Relaxed surfaces of CaCu3Ru4O12 (Im-3)

Miller indices refer to the conventional cell with roughly a = 7.4 Å. A slab's termination, or an adsorbate's site, needn't be the most stable one. Unless it was free, the lattice is the bulk crystal's, which may come from another functional.

A (100) slab (3 Ca, 9 Cu, 36 O and 12 Ru atoms), relaxed in PBEsol with the first 20 atoms held:
60
Lattice="7.358 0 0 0 7.358 0 0 0 24.7828" pbc="T T F"
O 1.412 3.679 11.189
O 5.946 3.679 11.189
O 0 1.274 11.327
O 0 6.084 11.327
Ru 1.84 1.84 11.754
Ru 5.519 1.84 11.754
Ru 1.84 5.519 11.754
Ru 5.519 5.519 11.754
O 3.679 2.405 12.182
O 3.679 4.953 12.182
O 2.267 0 12.32
O 5.091 0 12.32
Ca 0 0 13.594
Cu 3.679 0 13.594
O 1.274 2.267 13.594
O 6.084 2.267 13.594
Cu 0 3.679 13.594
Cu 3.679 3.679 13.594
O 1.274 5.091 13.594
O 6.084 5.091 13.594
O 2.122 0 7.501
O 5.23 0 7.515
O 3.676 2.287 7.688
O 3.676 5.071 7.688
Ru 1.888 1.742 8.135
Ru 5.468 1.745 8.134
Ru 1.888 5.616 8.135
Ru 5.468 5.613 8.134
O 7.357 1.355 8.523
O 1.442 3.679 8.485
O 5.916 3.679 8.479
O 7.357 6.003 8.523
Cu 0 3.679 9.823
Ca 3.674 3.679 9.834
Cu 7.357 0 9.884
O 2.445 1.414 9.95
O 2.445 5.944 9.95
Cu 3.675 0 9.996
O 4.902 1.422 9.951
O 4.902 5.936 9.951
O 2.208 0 14.818
O 5.139 0 14.801
O 3.657 2.389 14.985
O 3.657 4.969 14.985
Ru 5.457 1.86 15.412
Ru 5.457 5.498 15.412
Ru 1.86 1.801 15.478
Ru 1.86 5.557 15.478
O 0.014 1.359 15.926
O 0.014 5.999 15.926
O 1.599 3.679 16.219
O 5.668 3.679 16.226
Cu 6.544 0 16.992
Cu 7.313 3.679 16.974
O 2.534 1.44 17.202
Ca 3.619 3.679 17.22
O 2.534 5.918 17.202
Cu 3.719 0 17.279
O 5.098 1.301 17.283
O 5.098 6.057 17.283

A (100) slab (3 Ca, 9 Cu, 36 O and 12 Ru atoms), relaxed in PBEsol with the first 28 atoms held:
60
Lattice="7.358 0 0 0 7.358 0 0 0 26.0571" pbc="T T F"
Ca 0 0 11.189
Cu 3.679 0 11.189
O 1.274 2.267 11.189
O 6.084 2.267 11.189
Cu 0 3.679 11.189
Cu 3.679 3.679 11.189
O 1.274 5.091 11.189
O 6.084 5.091 11.189
O 2.267 0 12.463
O 5.091 0 12.463
O 3.679 2.405 12.601
O 3.679 4.953 12.601
Ru 1.84 1.84 13.029
Ru 5.519 1.84 13.029
Ru 1.84 5.519 13.029
Ru 5.519 5.519 13.029
O 0 1.274 13.456
O 0 6.084 13.456
O 1.412 3.679 13.594
O 5.946 3.679 13.594
Cu 0 0 14.868
Cu 3.679 0 14.868
O 2.405 1.412 14.868
O 4.953 1.412 14.868
Cu 0 3.679 14.868
Ca 3.679 3.679 14.868
O 2.405 5.946 14.868
O 4.953 5.946 14.868
Cu 3.706 0 7.543
O 5.095 1.301 7.518
O 5.095 6.057 7.518
O 2.533 1.465 7.59
Ca 3.618 3.679 7.639
O 2.533 5.893 7.59
Cu 6.535 0 7.784
O 1.557 3.679 8.729
O 5.737 3.679 8.673
O 0.008 1.351 8.875
O 0.008 6.007 8.875
Ru 1.813 1.84 9.287
Ru 1.813 5.518 9.287
Ru 5.481 1.901 9.361
Ru 5.481 5.457 9.361
O 3.656 2.367 9.826
O 3.656 4.991 9.826
O 2.209 0 9.925
O 5.139 0 9.951
O 1.411 3.679 16.235
O 5.951 3.679 16.238
O 0.001 1.338 16.269
O 0.001 6.02 16.269
Ru 1.834 1.807 16.652
Ru 5.526 1.807 16.655
Ru 1.834 5.551 16.652
Ru 5.526 5.551 16.655
O 3.68 2.269 17.108
O 3.68 5.089 17.108
O 2.03 0 17.441
O 5.322 0 17.437
Cu 3.677 0 18.19

A (211) slab (4 Ca, 12 Cu, 48 O and 16 Ru atoms), relaxed in PBEsol with the first 32 atoms held:
80
Lattice="6.3722 0 0 0 10.4058 0 0 0 27.7829" pbc="T T F"
O 2.697 8.803 11.667
O 2.045 6.104 11.96
Ru 1.062 2.601 12.131
Cu 4.248 2.601 12.131
O 4.328 4.501 12.074
Ru 1.062 7.804 12.131
Cu 4.248 7.804 12.131
O 4.169 0.702 12.187
O 0.079 9.505 12.302
O 5.799 6.806 12.595
O 0.573 4.302 13
O 2.697 2.504 13.227
O 0.079 1.603 13.518
Ca 2.124 0 13.633
Ru 5.31 0 13.633
Cu 2.124 5.203 13.633
Ru 5.31 5.203 13.633
O 4.169 8.803 13.747
O 1.551 7.902 14.038
O 3.675 6.104 14.265
O 4.822 3.6 14.67
O 4.169 0.901 14.964
Cu 0 2.601 15.135
Ru 3.186 2.601 15.135
Cu 0 7.804 15.135
Ru 3.186 7.804 15.135
O 0.079 9.704 15.078
O 6.293 5.905 15.191
O 2.203 4.302 15.305
O 1.551 1.603 15.599
O 2.697 9.505 16.004
O 4.822 7.707 16.231
O 5.452 1.545 7.455
O 1.944 1.521 7.601
Ca 3.783 10.376 7.743
O 6.017 9.236 7.933
Ru 0.522 0.46 8.072
O 3.646 7.946 8.108
O 0.535 3.551 8.723
Ru 5.462 2.483 9.128
Cu 2.121 2.621 9.102
Cu 2.089 7.809 9.12
O 2.035 9.749 9.087
Ru 5.178 8.01 9.167
O 2.116 5.924 9.321
O 4.547 4.372 9.389
O 3.689 1.597 9.562
O 4.777 9.672 9.992
O 0.517 7.694 10.182
Ca 0.135 5.183 10.498
Ru 3.282 5.194 10.529
O 4.427 6.792 10.513
Cu 6.361 0.073 10.592
Ru 3.126 0.029 10.66
O 2.09 3.601 10.721
O 5.801 2.649 11.064
O 1.529 0.943 11.244
Ca 4.287 5.198 16.494
O 2.343 6.788 16.593
Ru 1.055 0.041 16.731
Cu 4.222 0.001 16.685
O 6.222 3.692 16.698
Ru 1.097 5.268 16.662
O 3.707 2.619 17.042
O 5.797 0.891 17.329
O 2.372 4.508 17.942
O 0.732 8.831 17.869
O 6.294 6.115 18.011
Ru 5.428 7.906 18.04
O 2.043 0.753 18.103
Cu 2.13 2.599 18.129
Ru 5.376 2.633 18.057
Cu 2.437 8.032 18.185
O 4.237 9.322 18.213
O 0.549 2.791 19.134
O 3.901 7.006 19.052
O 4.699 4.21 19.25
Cu 0.147 4.727 19.545
Ru 3.185 5.351 19.462
O 1.697 5.213 20.397

A (110) slab (2 Ca, 6 Cu, 24 O and 8 Ru atoms), relaxed in PBEsol with the first 16 atoms held:
40
Lattice="6.3722 0 0 -2.1241 6.0078 0 0 0 24.7236" pbc="T T F"
O 1.551 3.409 10.915
Ru 1.062 1.502 11.012
Cu 4.248 1.502 11.012
Cu 0 4.506 11.012
Ru 3.186 4.506 11.012
O -1.551 5.602 11.11
O -0.573 1.966 12.011
O 2.203 5.893 12.011
O 2.045 1.331 12.713
O 3.675 3.636 12.713
O -0.079 4.562 12.912
Ca 0 0 13.614
Ru 3.186 0 13.614
Ru -1.062 3.004 13.614
Cu 2.124 3.004 13.614
O 4.328 1.446 14.316
O 1.635 0.516 7.461
O 4.307 4.295 7.461
O 4.141 1.578 7.791
Cu -2.075 5.973 8.303
Ru 3.128 0.092 8.438
Ru 5.205 3.028 8.438
Ca 2.164 2.976 8.554
O 0.174 4.383 9.037
O 0.147 1.677 9.214
O 2.716 5.31 9.214
O 2.715 1.049 10.044
O 4.164 3.098 10.044
O 0.591 2.327 14.466
O 2.251 4.675 14.466
O 2.04 0.144 15.254
O 4.792 4.036 15.254
Ru 1.039 1.62 16.187
Ru 3.067 4.489 16.187
O 5.817 0.393 16.335
Cu 4.258 1.495 16.257
Cu -0.012 4.514 16.259
O 2.738 2.57 16.455
O 0.047 2.852 17.101
O 1.575 5.013 17.101

A (310) slab (5 Ca, 15 Cu, 60 O and 20 Ru atoms), relaxed in PBEsol with the first 32 atoms held:
100
Lattice="7.358 0 0 -3.679 11.6341 0 0 0 26.6541" pbc="T T F"
O 0 2.906 11.401
O -1.412 10.516 11.403
O 1.412 10.516 11.403
O 3.679 6.753 11.492
Cu 0 1.163 12.164
Cu 3.679 1.163 12.164
Ru -1.84 6.98 12.164
Ru 1.84 6.98 12.164
O 0 7.207 12.835
O 2.267 3.445 12.924
O 5.091 3.445 12.924
O 3.679 11.055 12.926
O -2.405 8.59 13.151
O 2.405 8.59 13.151
Ca 0 4.654 13.327
Cu 3.679 4.654 13.327
Ru -1.84 10.471 13.327
Ru 1.84 10.471 13.327
O 2.405 0.717 13.503
O 4.953 0.717 13.503
O 2.267 5.862 13.73
O 5.091 5.862 13.73
O 0 9.886 13.728
O 0 2.1 13.819
Ru 1.84 2.327 14.49
Ru 5.519 2.327 14.49
Cu 0 8.144 14.49
Cu 3.679 8.144 14.49
O 3.679 2.554 15.162
O 0 6.402 15.253
O -2.267 10.425 15.251
O 2.267 10.425 15.251
O 3.378 3.989 7.002
Ru 2.166 4.796 7.915
Cu 3.679 11.159 8.046
O 1.295 0.978 8.218
O 6.026 1.007 8.228
O -0.051 8.588 8.229
O 1.294 6.308 8.468
Ca 3.989 2.296 8.556
O -1.462 6.338 8.621
Cu -0.012 2.297 8.656
Ru -1.779 8.13 8.735
Ru 1.711 8.213 8.707
O -2.338 10.013 8.83
O 2.272 10.047 8.765
O 3.604 7.582 8.862
O 1.423 3.5 9.063
O 5.957 3.462 9.112
O 0.004 11.617 9.072
Cu 3.659 5.851 9.731
Ru 1.926 0.058 9.836
Cu -0.093 5.804 9.771
Ru 5.448 0.02 9.855
O 3.69 4.061 10.411
O -0.001 0.17 10.522
O -1.461 8.185 10.646
O 1.42 8.152 10.633
O 2.392 1.631 10.84
O 4.976 1.618 10.855
Ru 1.861 3.498 10.995
Ru 5.53 3.49 10.966
Cu -0.004 9.328 11.05
Ca 3.689 9.35 10.991
O 1.258 5.373 11.123
O -1.304 5.361 11.174
O 1.264 3.937 15.523
O 6.055 3.942 15.474
Ca 0 11.592 15.641
Cu 3.672 11.611 15.605
Ru -1.822 5.827 15.679
Ru 1.85 5.826 15.65
O -2.36 7.724 15.796
O 2.388 7.73 15.831
O 1.376 1.188 16.023
O 5.923 1.15 16.004
O 0.014 9.173 16.116
O 3.683 5.277 16.212
Cu -0.074 3.502 16.897
Cu 3.636 3.508 16.883
Ru -1.789 9.308 16.868
Ru 1.807 9.303 16.919
O -1.398 5.804 17.515
O 1.397 5.758 17.57
O 3.632 1.791 17.724
O 3.698 9.26 17.689
O -1.298 10.968 17.686
O 1.459 10.966 17.717
Ru 1.762 1.136 17.921
Ru 5.522 1.206 17.903
Cu -0.018 6.996 17.976
Ca 3.887 6.986 17.992
O 5.991 2.93 18.124
O 1.35 2.981 18.212
O 1.429 8.145 18.298
O -1.411 8.175 18.289
O -0.009 0.717 18.599
Ru 2.156 4.527 18.761
Cu 3.742 10.584 18.914
O 3.368 5.357 19.65

A (321) slab (6 Ca, 18 Cu, 72 O and 24 Ru atoms), relaxed in PBEsol with the first 50 atoms held:
120
Lattice="6.3722 0 0 -2.1241 15.8952 0 0 0 27.3834" pbc="T T F"
O 4.169 15.393 11.443
O 0.573 2.203 11.665
O -0.573 4.739 11.74
O -0.079 7.487 11.742
Cu 2.124 1.135 11.932
Ru 5.31 1.135 11.932
O 3.675 6.547 11.857
Ru 1.062 9.083 11.932
Ca 4.248 9.083 11.932
O -1.551 11.619 12.007
O 2.203 10.679 12.122
O 2.697 13.427 12.124
O 3.675 0.067 12.199
O 4.328 2.773 12.421
O 2.045 4.369 12.612
Cu 2.124 6.245 12.915
Ru 5.31 6.245 12.915
Ru 1.062 14.192 12.915
Cu 4.248 14.192 12.915
O 2.203 8.12 13.219
O -0.079 9.716 13.41
O 0.573 12.422 13.632
O 2.045 1.81 13.708
O -0.573 14.957 13.707
O 5.799 0.87 13.824
Ca 0 3.406 13.899
Ru 3.186 3.406 13.899
Ru -1.062 11.354 13.899
Cu 2.124 11.354 13.899
O 0.573 5.942 13.974
O 4.328 5.002 14.089
O 4.822 7.75 14.091
O 3.675 10.286 14.166
O 4.328 12.991 14.388
O 2.045 14.587 14.578
Ru 1.062 0.568 14.882
Cu 4.248 0.568 14.882
Cu 0 8.515 14.882
Ru 3.186 8.515 14.882
O 4.328 2.443 15.186
O 2.045 4.039 15.376
O 2.697 6.745 15.598
O 1.551 9.281 15.673
O 2.045 12.028 15.675
O -0.573 11.089 15.79
O 2.697 0.265 15.94
Ru 1.062 5.677 15.865
Cu 4.248 5.677 15.865
Ca 0 13.624 15.865
Ru 3.186 13.624 15.865
O 1.861 10.855 7.576
O 2.621 13.369 7.579
O 1.536 2.03 7.994
Cu 4.178 12.52 8.025
O 3.899 3.357 8.082
Ca 1.685 4.481 8.087
O 3.358 6.097 8.109
Ru 1.125 12.422 8.103
O -0.684 11.46 8.178
O -0.146 6.015 8.257
O 0.494 8.947 8.275
Ru 4.794 4.92 8.539
O 0.144 14.039 8.605
O 4.199 15.727 8.799
Cu 2.101 9.621 8.949
Cu -0.034 1.708 8.959
Ru -0.961 9.714 9.022
Ru 3.065 1.902 9.052
O -0.065 3.61 9.298
O 4.81 7.924 9.642
O 3.672 10.44 9.718
O 4.086 13.248 9.796
Ru 3.309 6.711 9.926
Cu 0.046 6.836 9.928
Ru -1.011 14.791 9.884
Ca 2.238 14.794 9.921
O 4.766 1.402 9.998
O 1.533 12.265 9.969
O 2.305 0.443 10.143
O 2.678 3.357 10.196
O 1.604 5.706 10.176
O 2.216 8.41 10.415
O -0.127 10.089 10.707
Cu 4.261 4.04 10.925
Ru 3.208 11.914 10.949
Ru 1.023 3.98 10.977
Cu -0.005 11.965 11.007
O 0.023 13.829 11.303
O 0.594 2.048 16.052
O -0.574 4.624 16.11
O -1.925 15.153 16.099
O 0.011 7.292 16.314
O 4.08 8.87 16.598
Ru 0.991 10.765 16.85
Ru 5.348 2.872 16.906
Cu 4.192 10.746 16.896
Cu 2.129 2.882 16.952
O 4.405 12.65 17.04
O 2.039 14.26 17.366
O 3.747 3.71 17.57
O 4.983 1.089 17.748
O 1.892 5.601 17.692
Ru 3.301 0.139 17.755
Ru 5.314 7.812 17.826
Cu 0.215 0.131 17.908
Ca 1.961 8.179 17.873
O 0.042 9.465 17.998
O 2.577 10.684 17.962
O 2.233 1.538 18.243
O 0.163 3.354 18.243
O 0.398 12.27 18.154
Ru 3.723 5.523 18.398
O -0.419 14.975 18.509
Cu 2.205 12.616 18.629
Cu 0.298 5.2 18.673
Ru -1.153 13.258 18.672
O 3.8 7.383 18.886
O 0.217 7.063 18.984
O 5.043 5.038 19.463
O 3.741 12.964 19.578

A (411) slab (6 Ca, 18 Cu, 72 O and 24 Ru atoms), relaxed in PBEsol with the first 56 atoms held:
120
Lattice="10.4058 0 0 -5.2029 11.0371 0 0 0 26.293" pbc="T T F"
O 8.803 2.592 10.977
Ru 2.601 4.292 10.979
Ru 7.804 4.292 10.979
O 6.806 5.992 10.98
Ca 0 9.811 10.979
Cu 5.203 9.811 10.979
O 6.104 3.3 11.082
O -2.504 10.473 11.213
O -1.603 7.874 11.646
O 4.302 4.999 11.682
O 4.501 1.135 11.813
Cu 2.601 1.226 11.846
Cu 7.804 1.226 11.846
Ru 0 6.745 11.846
Ru 5.203 6.745 11.846
O 0.702 1.318 11.878
O 1.603 5.615 12.046
O 6.104 8.491 12.009
O 2.504 3.017 12.479
O 4.302 10.19 12.61
Ca 0 3.679 12.713
Cu 5.203 3.679 12.713
O 3.6 7.498 12.711
Ru -2.601 9.198 12.713
Ru 2.601 9.198 12.713
O 1.603 10.897 12.714
O 0.901 8.205 12.816
O 7.902 4.341 12.947
O 8.803 1.743 13.38
O -0.901 9.904 13.417
O -0.702 6.04 13.548
Ru 0 0.613 13.58
Ru 5.203 0.613 13.58
Cu -2.601 6.132 13.58
Cu 2.601 6.132 13.58
O 5.905 6.223 13.612
O 6.104 2.359 13.744
O -3.6 10.521 13.78
O -2.699 7.922 14.213
O 4.302 4.058 14.344
O 3.6 1.366 14.446
Ru 2.601 3.066 14.447
Ru 7.804 3.066 14.447
O 1.603 4.766 14.449
Cu 0 8.584 14.447
Ca 5.203 8.584 14.447
O 0.901 2.074 14.55
O 2.699 9.246 14.681
O 3.6 6.648 15.114
O -0.901 3.773 15.151
Cu 2.601 0 15.314
Cu 7.804 0 15.314
O 5.905 0.092 15.347
Ru 0 5.519 15.314
Ru 5.203 5.519 15.314
O 4.501 10.945 15.282
Ca 10.163 0.389 7.628
O 7.92 0.701 7.839
O -3.751 9.81 7.754
O 0.008 6.335 7.96
O 3.967 9.331 8.289
O -0.747 2.451 8.434
Cu 7.76 2.475 8.462
O 5.865 2.605 8.523
Ru 0.009 8.013 8.516
O 1.067 9.521 8.526
O 6.675 7.109 8.636
Ru 5.602 8.552 8.734
O 7.646 4.231 9.115
O -1.627 8.733 9.098
O 4.22 0.288 9.245
O 1.432 1.02 9.174
Cu 0.394 5.055 9.194
Ru 2.586 10.423 9.183
Ru -2.73 10.449 9.25
Ca 5.333 4.891 9.354
O 2.436 5.555 9.521
O 9.492 0.125 9.982
Ru 5.107 1.807 10.01
O 3.639 3.074 9.957
O 4.534 7.221 10.02
Ru -0.007 1.868 10.116
Cu 2.656 7.345 10.107
Cu -2.61 7.377 10.095
O 6.708 0.646 10.312
O 0.896 3.584 10.269
O 0.768 7.59 10.261
O 2.649 9.157 10.732
O -0.921 5.329 10.855
O 0.89 7.24 15.423
O 6.735 4.299 15.535
O 7.6 1.826 15.968
Ca 5.201 2.581 16.055
Ru -2.507 7.979 16.142
O -0.881 9.062 16.112
Cu -0.009 2.45 16.206
Ru 2.498 7.944 16.185
O -1.561 6.255 16.3
O -3.543 9.673 16.29
O 2.801 3.046 16.433
O 6.302 6.844 16.439
O 4.347 8.603 16.756
O 0.752 4.871 16.892
Cu 2.604 4.883 17.045
O 4.537 4.926 17.056
Cu 7.692 5.002 17.1
Ru 5.183 10.321 17.06
Ru 0.29 10.387 17.063
O 0.862 1.027 17.189
Ru 2.619 1.406 17.409
O 1.67 9.15 17.369
O 4.266 0.724 17.545
Cu 4.645 6.847 17.476
O 2.738 6.671 17.617
O -0.904 2.581 17.838
Ru 7.775 2.25 17.852
O 6.744 0.597 18.182
O 6.875 3.741 18.222
Cu 3.11 10.751 18.483
O 4.806 10.279 18.826
